Relaxed structures from a DFT study of these cases:
- an O vacancy near the interface of monoclinic HfO2(001) on amorphous SiO2
- an O vacancy with added N near the interface of monoclinic HfO2(001) on amorphous SiO2

They can include metastable forms and reference structures, such as a clean host or a free molecule. Learned potentials proposed many of the starting structures, and made any amorphous part.

A periodic cell (Hf50NO177Si39, net moment 1 μB), relaxed in r2SCAN:
267
Lattice="11.4649 0 0 0.1224 11.5557 0 0 0 26.6217" pbc="T T T"
O 0.535 4.105 0.021
O 10.477 1.871 0.074
O 2.88 8.664 0.065
O 7.938 8.874 0.105
O 3.436 11.337 0.063
O 1.182 6.748 0.184
O 6.127 4.181 0.27
O 2.766 2.314 0.485
O 9.649 5.308 0.527
O 0.584 9.328 0.488
O 7.439 0.279 0.603
O 5.473 7.034 0.719
Hf 5.665 11.429 0.672
Hf 3.562 6.803 0.904
Hf 9.992 9.04 0.959
Hf 0.767 2.256 1.191
Hf 7.739 4.518 1.205
Hf 9.114 0.812 1.375
Hf 4.709 3.214 1.355
Hf 2.403 10.119 1.525
Hf 0.134 5.606 1.562
O 1.181 0.334 1.744
O 3.601 4.929 1.721
Hf 6.827 8.01 1.663
O 8.294 2.715 1.773
O 5.854 9.748 1.868
O 10.63 7.379 1.979
O 5.465 1.473 2.334
O 7.749 6.185 2.44
O 10.124 10.713 2.375
O 0.91 3.794 2.515
O 3.29 8.374 2.54
O 10.805 1.772 2.71
O 8.615 8.691 2.715
O 3.86 10.993 2.742
O 6.288 4.05 2.794
O 1.666 6.296 2.81
O 3.54 2.882 3.203
O 10.34 5.151 3.223
O 8.14 0.586 3.265
O 1.252 9.764 3.253
O 5.884 7.6 3.475
Hf 0.211 0.028 3.624
Hf 7.14 2.324 3.659
Hf 2.618 4.647 3.673
Hf 9.5 6.997 3.696
Hf 4.836 9.374 3.721
Hf 3.973 1.08 3.997
Hf 10.857 3.379 4.125
Hf 1.776 7.957 4.107
Hf 8.667 10.329 4.077
Hf 6.324 5.71 4.151
O 1.935 0.818 4.373
O 6.654 10.053 4.432
O 8.851 3.077 4.466
O 4.324 5.41 4.455
O 11.229 7.601 4.536
O 5.862 1.34 5.001
O 10.548 10.586 5.016
O 1.312 3.664 5.074
O 8.226 5.955 5.093
O 3.654 8.273 5.137
O 11.15 1.503 5.304
O 4.37 10.754 5.317
O 6.599 3.805 5.365
O 2.065 6.103 5.397
O 8.958 8.409 5.381
O 3.592 2.073 5.877
O 10.5 4.387 5.944
O 1.367 8.986 5.907
O 8.278 11.315 5.912
O 5.966 6.605 6.038
Hf 1.592 1.764 6.254
Hf 8.48 4.084 6.324
Hf 10.86 8.633 6.333
Hf 6.276 10.979 6.274
Hf 3.936 6.369 6.352
Hf 9.903 0.463 6.664
Hf 5.313 2.769 6.689
Hf 3.118 9.68 6.717
Hf 0.772 5.082 6.76
Hf 7.708 7.359 6.782
O 2.126 11.465 6.997
O 8.946 2.266 7.087
O 4.373 4.555 7.133
O 6.714 9.133 7.07
O 11.278 6.851 7.182
O 6.207 1.077 7.616
O 10.867 10.314 7.609
O 1.651 3.368 7.69
O 8.575 5.663 7.749
O 4.015 7.968 7.744
O 0.094 1.315 7.915
O 4.789 10.54 7.905
O 6.992 3.656 7.991
O 2.453 5.925 8.014
O 9.361 8.202 8.085
O 8.843 0.152 8.487
O 4.276 2.457 8.523
O 2.031 9.331 8.479
O 11.167 4.728 8.616
O 6.663 7.041 8.683
Hf 1.095 11.135 8.836
Hf 7.891 1.929 8.896
Hf 5.681 8.83 8.929
Hf 3.309 4.215 8.965
Hf 10.228 6.506 9.07
Hf 4.73 0.63 9.27
Hf 0.156 2.896 9.348
Hf 9.359 9.933 9.285
Hf 7.045 5.203 9.429
Hf 2.545 7.562 9.387
O 2.711 0.29 9.607
O 7.408 9.577 9.648
O 9.621 2.54 9.812
O 0.549 7.181 9.779
O 5.046 4.899 9.896
O 6.611 0.875 10.184
O 11.277 10.076 10.159
O 2.019 3.171 10.289
O 8.887 5.41 10.374
O 4.459 7.736 10.39
O 0.441 0.965 10.515
O 5.15 10.255 10.485
O 7.336 3.309 10.561
O 2.764 5.634 10.657
O 9.78 7.734 10.926
O 2.164 8.817 11.043
O 4.356 1.589 11.084
O 8.991 10.922 11.085
O 11.243 3.867 11.237
Hf 2.336 1.177 11.48
Hf 0.219 8.38 11.525
Hf 9.209 3.677 11.559
O 6.647 6.099 11.595
Hf 7.048 10.521 11.578
Hf 4.622 5.899 11.684
Hf 6.198 2.164 11.884
Hf 3.913 9.446 11.896
Hf 10.749 11.498 11.853
Hf 1.528 4.509 12.044
Hf 8.33 7.011 12.322
O 7.461 8.739 12.271
O 2.971 11.078 12.284
O 4.979 3.856 12.591
O 7.046 0.637 12.745
N 9.548 1.592 12.701
O 1.15 6.942 12.694
O 10.966 9.751 12.712
O 2.545 2.823 12.799
O 9.643 5.243 12.99
O 3.838 7.682 12.975
O 0.684 0.68 13.133
O 7.704 3.215 13.127
O 5.421 10.387 13.101
O 3.117 5.421 13.257
O 4.763 1.541 13.642
Si 3.968 3.011 13.568
Si 2.519 6.902 13.595
O 0.592 4.534 13.763
Si 8.72 2.301 14.058
Si 5.207 11.54 14.227
Si 10.553 4.672 14.269
O 8.419 7.137 14.322
O 1.565 9.875 14.293
Si 0.853 11.364 14.488
O 9.937 3.216 14.602
O 3.717 3.44 15.064
O 2.201 7.434 15.094
O 3.945 11.002 15.059
O 10.8 11.144 15.057
O 6.176 0.139 15.391
O 8.106 1.743 15.439
Si 1.556 8.85 15.565
O 1.581 0.474 15.712
O 10.58 5.41 15.69
O 8.932 9.318 15.719
Si 8.37 7.783 15.785
O 11.473 8.761 16.011
Si 10.36 9.957 16.079
Si 6.789 1.329 16.278
Si 2.94 11.133 16.294
O 5.809 2.627 16.44
O 6.858 7.801 16.358
Si 4.456 3.523 16.487
O 4.701 5.101 16.714
O 2.433 9.629 16.699
O 9.171 7.017 16.997
Si 10.37 5.956 17.183
O 3.481 0.329 17.549
O 10.342 10.6 17.547
O 3.393 2.983 17.569
O 4.655 7.649 17.613
O 0.269 6.678 17.664
Si 6.164 8.256 17.737
O 7.101 0.761 17.761
Si 4.266 6.099 17.914
O 6.356 9.844 17.863
O 2.705 5.989 18.236
Si 3.071 1.647 18.406
O 10.086 4.834 18.359
Si 7.016 11.031 18.743
O 1.507 1.548 18.771
Si 1.311 6.458 18.87
O 6.755 7.635 19.132
Si 10.087 10.673 19.13
O 5.131 5.572 19.176
O 8.476 10.671 19.378
O 10.679 0.45 19.694
O 4.021 1.702 19.696
O 1.5 7.837 19.67
Si 10.804 4.483 19.8
O 0.721 5.326 19.863
O 10.817 9.416 19.861
O 5.931 11.284 19.919
Si 0.409 1.501 19.965
O 11.153 2.932 20.016
Si 6.24 6.384 20.015
O 7.489 5.439 20.354
Si 0.794 9.014 20.494
O 1.838 10.264 20.496
Si 4.863 0.772 20.707
O 9.885 4.878 21.075
O 1.224 1.107 21.334
O 5.501 6.792 21.415
O 5.93 1.711 21.469
O 3.72 0.055 21.642
Si 8.389 5.021 21.628
Si 2.233 11.326 21.67
O 5.256 4.18 21.951
O 0.573 8.556 22.037
O 7.79 3.604 22.209
Si 6.285 2.995 22.361
Si 5.051 5.69 22.515
O 8.315 6.21 22.751
O 3.553 5.825 23.044
O 1.744 10.652 23.086
Si 0.759 9.372 23.416
O 5.989 5.833 23.83
O 6.044 2.463 23.882
Si 7.371 6.61 24.022
O 10.782 9.838 23.956
O 10.104 0.726 24.308
O 1.688 4.742 24.325
O 7.088 8.173 24.274
O 11.247 3.002 24.381
Si 3.214 5.2 24.511
O 8.272 10.419 24.48
O 3.507 1.44 24.559
O 1.331 8.404 24.577
O 10.671 5.504 24.74
Si 9.796 10.789 24.788
Si 4.786 2.439 24.871
O 4.115 3.899 24.89
Si 0.323 4.384 25.035
Si 11.079 1.634 25.177
Si 7.261 9.435 25.291
O 8.104 6.031 25.36
O 1.107 1.079 25.648
O 3.465 6.249 25.659
O 5.929 10.223 25.704
Si 9.668 6.223 25.778
Si 2.742 1.105 25.951
O 10.123 7.734 25.989
Si 1.38 8.231 26.174
O 5.194 1.845 26.345
O 9.965 10.795 26.407

A periodic cell (Hf50NO177Si39, charge +4, net moment 1 μB), relaxed in r2SCAN:
267
Lattice="11.4649 0 0 0.1224 11.5557 0 0 0 26.6217" pbc="T T T"
O 10.484 1.826 0.012
O 2.91 8.635 0.047
O 5.945 4.142 0.129
O 7.932 8.859 0.107
O 3.481 11.32 0.096
O 1.234 6.711 0.204
O 0.588 9.272 0.441
O 2.756 2.263 0.473
O 7.411 0.294 0.559
O 9.621 5.223 0.566
Hf 5.664 11.355 0.626
Hf 3.592 6.754 0.837
O 5.559 6.797 0.758
Hf 9.993 8.991 0.912
Hf 7.681 4.532 1.121
Hf 0.735 2.221 1.157
Hf 9.108 0.78 1.306
Hf 4.538 3.14 1.4
Hf 0.12 5.57 1.53
Hf 2.379 10.068 1.508
Hf 6.83 7.971 1.641
O 1.166 0.301 1.739
O 8.229 2.742 1.682
O 3.517 4.899 1.716
O 5.794 9.685 1.816
O 10.615 7.343 1.976
O 5.384 1.427 2.328
O 10.077 10.683 2.349
O 7.747 6.118 2.421
O 0.865 3.749 2.496
O 3.257 8.311 2.522
O 10.754 1.733 2.673
O 6.215 4.033 2.703
O 8.579 8.645 2.704
O 1.583 6.246 2.85
O 3.804 10.921 2.78
O 8.09 0.573 3.203
O 3.444 2.822 3.2
O 10.316 5.116 3.224
O 1.193 9.711 3.213
O 5.875 7.566 3.454
Hf 7.074 2.29 3.593
Hf 0.288 11.535 3.588
Hf 2.543 4.621 3.674
Hf 9.477 6.95 3.672
Hf 4.794 9.316 3.708
Hf 3.916 1.016 3.997
Hf 8.624 10.315 4.031
Hf 10.799 3.34 4.086
Hf 6.277 5.668 4.106
Hf 1.726 7.923 4.073
O 1.88 0.742 4.402
O 8.785 3.021 4.448
O 4.273 5.375 4.432
O 6.609 10.039 4.409
O 11.186 7.563 4.551
O 5.814 1.312 4.994
O 10.494 10.551 5.008
O 1.244 3.619 5.069
O 8.167 5.922 5.072
O 3.597 8.235 5.119
O 11.093 1.471 5.307
O 6.533 3.774 5.329
O 4.331 10.711 5.335
O 2.013 6.054 5.4
O 8.909 8.384 5.381
O 3.534 2.039 5.864
O 10.43 4.362 5.914
O 1.314 8.991 5.881
O 8.228 11.33 5.874
O 5.91 6.58 6.007
Hf 1.538 1.727 6.24
Hf 6.239 10.964 6.247
Hf 8.423 4.051 6.278
Hf 3.89 6.327 6.311
Hf 10.813 8.61 6.303
Hf 9.845 0.447 6.644
Hf 5.253 2.732 6.659
Hf 0.705 5.028 6.719
Hf 7.644 7.337 6.729
Hf 3.056 9.65 6.689
O 4.296 4.508 7.115
O 6.655 9.122 7.062
O 2.104 11.457 7.067
O 8.932 2.27 7.157
O 11.228 6.814 7.19
O 10.802 10.299 7.624
O 6.153 1.048 7.652
O 1.575 3.335 7.689
O 8.496 5.647 7.718
O 3.94 7.944 7.713
O 4.723 10.516 7.942
O 0.029 1.27 7.954
O 6.929 3.617 7.981
O 2.376 5.888 8.004
O 9.312 8.177 8.097
O 8.73 0.115 8.469
O 4.179 2.396 8.498
O 1.926 9.275 8.456
O 11.056 4.651 8.589
O 6.58 7.029 8.647
Hf 1.059 11.104 8.849
Hf 7.819 1.903 8.9
Hf 3.224 4.164 8.927
Hf 5.601 8.798 8.883
Hf 10.165 6.443 9.002
Hf 9.33 9.917 9.224
Hf 4.655 0.601 9.269
Hf 2.446 7.505 9.309
Hf 0.059 2.84 9.357
Hf 6.97 5.19 9.36
O 7.379 9.503 9.643
O 2.672 0.181 9.726
O 4.967 4.927 9.815
O 0.446 7.12 9.825
O 9.523 2.39 9.993
O 11.181 10.023 10.207
O 6.542 0.862 10.281
O 1.895 3.139 10.289
O 8.836 5.341 10.309
O 4.32 7.745 10.317
O 0.397 0.908 10.562
O 7.183 3.345 10.597
O 2.685 5.614 10.634
O 5.114 10.206 10.553
O 4.239 1.704 11.034
O 2.033 8.877 11.002
O 9.662 7.698 11.078
O 8.932 10.98 11.093
O 11.119 3.896 11.238
Hf 7.044 10.428 11.446
Hf 9.086 3.755 11.52
O 6.613 6.122 11.543
Hf 2.291 1.18 11.554
Hf 4.598 5.936 11.579
Hf 0.133 8.268 11.563
Hf 3.704 9.398 11.806
Hf 5.974 2.188 11.861
Hf 10.748 11.347 11.866
Hf 1.422 4.553 11.977
Hf 8.203 7.088 12.412
O 7.11 8.742 12.37
O 3.23 11.171 12.41
O 4.984 4.002 12.496
O 1.218 6.936 12.694
O 6.066 0.161 12.844
O 2.486 2.945 12.791
O 10.984 9.681 12.776
O 3.837 7.667 12.915
O 7.795 2.555 13.007
O 0.704 0.569 13.081
O 9.38 5.153 13.067
O 3.138 5.355 13.25
Si 3.846 3.437 13.587
Si 2.57 6.859 13.622
N 9.122 0.449 13.663
O 4.71 1.949 13.685
O 0.488 4.709 13.718
O 10.105 2.896 13.92
O 8.526 11.059 13.908
Si 10.456 4.511 14.191
O 1.73 9.771 14.226
Si 5.317 0.531 14.256
Si 8.733 2.139 14.295
O 8.492 7.268 14.341
Si 1.079 11.288 14.454
O 4.465 11.022 14.934
O 3.684 3.688 15.135
O 2.371 7.389 15.123
O 6.425 0.852 15.348
O 11.144 11.114 15.262
O 2.018 0.493 15.407
Si 1.853 8.858 15.598
O 8.273 2.388 15.808
O 10.279 4.788 15.751
O 9.303 9.261 15.802
Si 8.588 7.798 15.867
Si 3.347 11.211 16.124
O 0.396 8.796 16.265
Si 10.68 9.921 16.295
Si 6.856 1.885 16.517
O 7.117 7.899 16.503
O 2.869 9.713 16.533
O 5.833 3.123 16.602
Si 4.368 3.843 16.587
O 4.49 5.432 16.743
O 9.425 6.871 16.9
Si 10.436 5.637 17.141
O 3.736 0.549 17.35
O 0.474 6.205 17.372
O 3.366 3.156 17.637
O 4.815 7.93 17.634
O 6.539 10.075 17.745
O 10.507 10.554 17.735
Si 6.341 8.474 17.799
O 7.023 1.102 17.896
Si 4.325 6.428 18.007
Si 3.145 1.719 18.351
O 10.115 4.733 18.459
O 2.813 6.44 18.511
O 1.593 1.453 18.685
Si 7.028 11.253 18.747
Si 1.24 6.554 18.772
O 5.317 5.806 19.119
O 6.861 7.913 19.246
O 0.918 8.041 19.291
Si 10.09 10.887 19.26
O 8.485 10.969 19.374
O 10.671 0.723 19.633
O 4.034 1.717 19.677
Si 0.546 1.56 19.941
Si 10.91 4.528 19.896
O 0.708 5.538 19.901
O 5.901 11.303 19.892
O 0.058 3.069 20.096
Si 6.373 6.59 20.058
O 10.662 9.745 20.241
O 7.628 5.649 20.39
Si 0.651 9.07 20.487
O 1.855 10.172 20.462
Si 4.843 0.776 20.707
O 9.946 4.825 21.159
O 1.295 1.04 21.294
O 5.895 1.715 21.485
O 5.566 6.879 21.451
O 3.734 0.001 21.62
Si 2.258 11.238 21.631
Si 8.439 5.044 21.652
O 5.245 4.23 21.849
O 0.621 8.443 21.991
O 7.767 3.624 22.118
Si 6.261 3.044 22.297
Si 5.05 5.722 22.459
O 8.356 6.134 22.879
O 3.54 5.877 22.966
O 1.754 10.567 23.049
Si 0.787 9.272 23.371
O 5.95 5.764 23.821
O 6.032 2.583 23.852
O 10.82 9.739 23.958
Si 7.332 6.515 24.079
O 10.147 0.654 24.257
O 11.374 2.928 24.332
O 1.592 4.933 24.285
O 7.078 8.081 24.329
Si 3.156 5.253 24.412
O 8.298 10.344 24.443
O 1.363 8.309 24.546
O 3.602 1.36 24.602
O 10.537 5.356 24.743
Si 9.826 10.72 24.739
Si 4.768 2.509 24.817
O 3.938 3.871 24.765
Si 0.306 4.352 24.993
Si 11.119 1.569 25.116
Si 7.278 9.388 25.261
O 7.999 5.916 25.48
O 1.13 0.992 25.636
O 3.517 6.238 25.606
O 5.945 10.187 25.672
Si 9.602 6.118 25.794
Si 2.748 1.046 25.936
O 10.077 7.622 26.001
Si 1.414 8.18 26.14
O 5.252 2.006 26.335
O 9.954 10.755 26.378
O 0.54 4.071 26.608

A periodic cell (Hf50NO177Si39, charge +2, net moment 1 μB), relaxed in r2SCAN:
267
Lattice="11.4649 0 0 0.1224 11.5557 0 0 0 26.6217" pbc="T T T"
O 10.472 1.829 0.049
O 0.533 4.068 0.001
O 2.879 8.634 0.045
O 7.935 8.858 0.102
O 3.439 11.308 0.07
O 1.187 6.713 0.19
O 6.083 4.155 0.268
O 2.758 2.28 0.473
O 9.646 5.261 0.541
O 0.581 9.287 0.465
O 7.439 0.272 0.553
Hf 5.671 11.405 0.614
O 5.476 7.011 0.699
Hf 3.565 6.773 0.866
Hf 9.988 9.008 0.932
Hf 0.757 2.226 1.167
Hf 7.708 4.5 1.179
Hf 9.103 0.791 1.342
Hf 4.672 3.178 1.334
Hf 0.116 5.572 1.539
Hf 2.386 10.083 1.504
Hf 6.81 8.004 1.645
O 1.17 0.305 1.747
O 3.576 4.907 1.724
O 8.273 2.698 1.772
O 5.828 9.742 1.864
O 10.618 7.35 1.982
O 5.436 1.447 2.332
O 7.723 6.164 2.425
O 10.098 10.693 2.36
O 0.881 3.764 2.502
O 3.261 8.342 2.53
O 10.786 1.74 2.704
O 8.595 8.665 2.715
O 6.267 4.027 2.792
O 1.621 6.261 2.826
O 3.807 10.951 2.78
O 8.093 0.549 3.225
O 3.491 2.84 3.189
O 10.302 5.114 3.215
O 1.204 9.721 3.227
O 5.853 7.575 3.458
Hf 7.106 2.287 3.629
Hf 2.589 4.617 3.649
Hf 0.307 11.544 3.601
Hf 9.476 6.962 3.672
Hf 4.806 9.345 3.711
Hf 3.937 1.052 3.984
Hf 8.638 10.313 4.049
Hf 10.823 3.35 4.098
Hf 6.295 5.689 4.12
Hf 1.743 7.93 4.077
O 1.9 0.763 4.404
O 8.818 3.006 4.494
O 4.293 5.383 4.454
O 6.626 10.017 4.453
O 11.195 7.566 4.551
O 5.823 1.313 5.015
O 10.506 10.563 5.015
O 1.268 3.632 5.067
O 8.182 5.932 5.082
O 3.608 8.245 5.128
O 11.118 1.484 5.325
O 4.347 10.719 5.349
O 6.559 3.779 5.373
O 2.027 6.072 5.4
O 8.924 8.391 5.393
O 3.55 2.057 5.865
O 10.452 4.388 5.914
O 1.329 8.996 5.887
O 8.237 11.357 5.873
O 5.926 6.604 6.027
Hf 1.561 1.733 6.247
Hf 8.444 4.056 6.298
Hf 3.902 6.34 6.322
Hf 10.832 8.611 6.31
Hf 6.252 10.971 6.264
Hf 9.856 0.46 6.646
Hf 5.268 2.738 6.676
Hf 0.728 5.039 6.717
Hf 3.076 9.654 6.7
Hf 7.661 7.35 6.752
O 4.311 4.516 7.126
O 6.706 9.15 7.112
O 2.117 11.462 7.073
O 8.965 2.292 7.186
O 11.249 6.822 7.198
O 10.815 10.312 7.613
O 6.162 1.055 7.674
O 1.588 3.344 7.689
O 8.508 5.653 7.732
O 3.963 7.954 7.727
O 0.042 1.274 7.97
O 6.943 3.618 7.997
O 2.394 5.894 8.007
O 4.74 10.52 7.963
O 9.331 8.169 8.101
O 8.719 0.123 8.431
O 4.187 2.396 8.508
O 1.939 9.28 8.458
O 11.062 4.654 8.586
O 6.605 7.043 8.67
Hf 7.823 1.902 8.914
Hf 3.233 4.164 8.932
Hf 5.656 8.831 8.937
Hf 1.065 11.106 8.861
Hf 10.18 6.447 9.019
Hf 9.337 9.936 9.211
Hf 4.671 0.595 9.3
Hf 2.478 7.519 9.31
Hf 0.052 2.85 9.361
Hf 6.983 5.194 9.369
O 2.675 0.187 9.736
O 7.411 9.513 9.717
O 4.973 4.937 9.815
O 0.476 7.107 9.821
O 9.523 2.397 10.004
O 11.212 9.998 10.185
O 6.552 0.878 10.314
O 1.884 3.162 10.29
O 8.841 5.338 10.323
O 4.353 7.754 10.327
O 0.395 0.916 10.58
O 7.175 3.355 10.597
O 2.699 5.625 10.641
O 5.153 10.23 10.58
O 4.208 1.738 11.03
O 2.076 8.872 11.002
O 9 11.016 10.967
O 9.689 7.682 11.066
O 11.109 3.919 11.235
Hf 9.065 3.733 11.541
O 6.619 6.11 11.534
Hf 0.151 8.295 11.533
Hf 2.274 1.199 11.56
Hf 4.603 5.952 11.573
Hf 7.169 10.481 11.582
Hf 3.746 9.427 11.805
Hf 5.943 2.21 11.87
Hf 10.739 11.366 11.906
Hf 1.397 4.585 11.97
Hf 8.211 7.071 12.385
O 7.114 8.716 12.36
O 3.186 11.175 12.406
O 4.963 4.028 12.498
O 1.223 6.941 12.686
O 5.867 0.168 12.784
O 2.456 2.98 12.794
O 10.997 9.67 12.775
O 3.845 7.681 12.921
O 7.704 2.62 13.014
O 0.699 0.6 13.12
O 9.373 5.18 13.05
O 3.131 5.367 13.266
N 9.123 0.483 13.417
O 8.321 11.099 13.462
Si 3.811 3.489 13.587
Si 2.571 6.878 13.614
O 4.656 1.99 13.707
O 0.465 4.716 13.724
O 10.057 2.899 13.802
Si 5.222 0.537 14.229
Si 8.729 2.027 14.171
Si 10.424 4.49 14.158
O 8.424 7.218 14.336
O 1.714 9.801 14.255
Si 1.036 11.305 14.483
O 4.367 11.033 14.925
O 3.672 3.73 15.145
O 2.367 7.407 15.119
O 6.342 0.788 15.327
O 11.101 11.092 15.276
O 1.944 0.507 15.482
Si 1.823 8.864 15.602
O 8.295 2.248 15.711
O 10.238 4.72 15.731
Si 8.541 7.752 15.849
O 9.259 9.208 15.783
Si 3.29 11.213 16.146
O 0.358 8.763 16.249
Si 10.629 9.882 16.265
Si 6.874 1.826 16.438
O 5.882 3.102 16.54
O 7.082 7.849 16.52
Si 4.425 3.839 16.563
O 2.82 9.713 16.569
O 4.567 5.426 16.746
O 9.376 6.812 16.88
Si 10.392 5.584 17.108
O 0.421 6.176 17.344
O 3.724 0.536 17.369
O 3.438 3.16 17.637
O 4.792 7.926 17.662
O 10.447 10.48 17.724
O 7.033 1.072 17.844
Si 6.329 8.443 17.815
O 6.562 10.037 17.757
Si 4.304 6.414 17.997
Si 3.163 1.734 18.348
O 10.09 4.681 18.435
O 2.769 6.409 18.427
O 1.6 1.513 18.667
Si 1.204 6.523 18.731
Si 7.035 11.247 18.725
O 5.237 5.795 19.159
Si 10.082 10.859 19.243
O 6.835 7.869 19.264
O 0.897 8 19.29
O 8.48 10.982 19.393
O 10.699 0.687 19.572
O 4.027 1.724 19.691
Si 0.547 1.548 19.918
Si 10.881 4.497 19.874
O 0.693 5.49 19.858
O 5.892 11.306 19.856
O 11.472 3.035 20.117
Si 6.329 6.551 20.076
O 10.66 9.729 20.237
O 7.57 5.577 20.37
O 1.857 10.14 20.443
Si 0.645 9.043 20.48
Si 4.848 0.769 20.698
O 9.917 4.827 21.125
O 1.302 1.012 21.259
O 5.914 1.695 21.47
O 5.55 6.846 21.48
Si 8.413 5.027 21.641
Si 2.261 11.213 21.612
O 3.861 11.53 21.596
O 5.256 4.195 21.89
O 0.618 8.426 21.987
O 7.772 3.604 22.148
Si 6.269 3.004 22.329
Si 5.06 5.687 22.505
O 8.341 6.162 22.817
O 3.555 5.811 23.021
O 1.753 10.551 23.025
Si 0.77 9.27 23.365
O 5.984 5.76 23.84
O 6.027 2.489 23.858
O 10.797 9.76 23.909
Si 7.356 6.548 24.057
O 10.132 0.66 24.274
O 1.656 4.761 24.295
O 7.072 8.111 24.295
O 11.27 2.95 24.36
O 8.289 10.355 24.448
O 3.508 1.393 24.544
Si 3.193 5.179 24.477
O 1.331 8.325 24.553
O 10.627 5.438 24.737
Si 9.819 10.72 24.745
Si 4.769 2.421 24.844
O 4.06 3.861 24.875
Si 0.311 4.344 25.011
Si 11.086 1.581 25.15
Si 7.27 9.395 25.269
O 8.066 5.973 25.418
O 3.463 6.218 25.636
O 1.109 1.031 25.651
O 5.937 10.191 25.677
Si 9.646 6.167 25.783
Si 2.743 1.067 25.937
O 10.107 7.678 25.991
Si 1.381 8.188 26.152
O 5.183 1.821 26.323
O 9.973 10.742 26.372
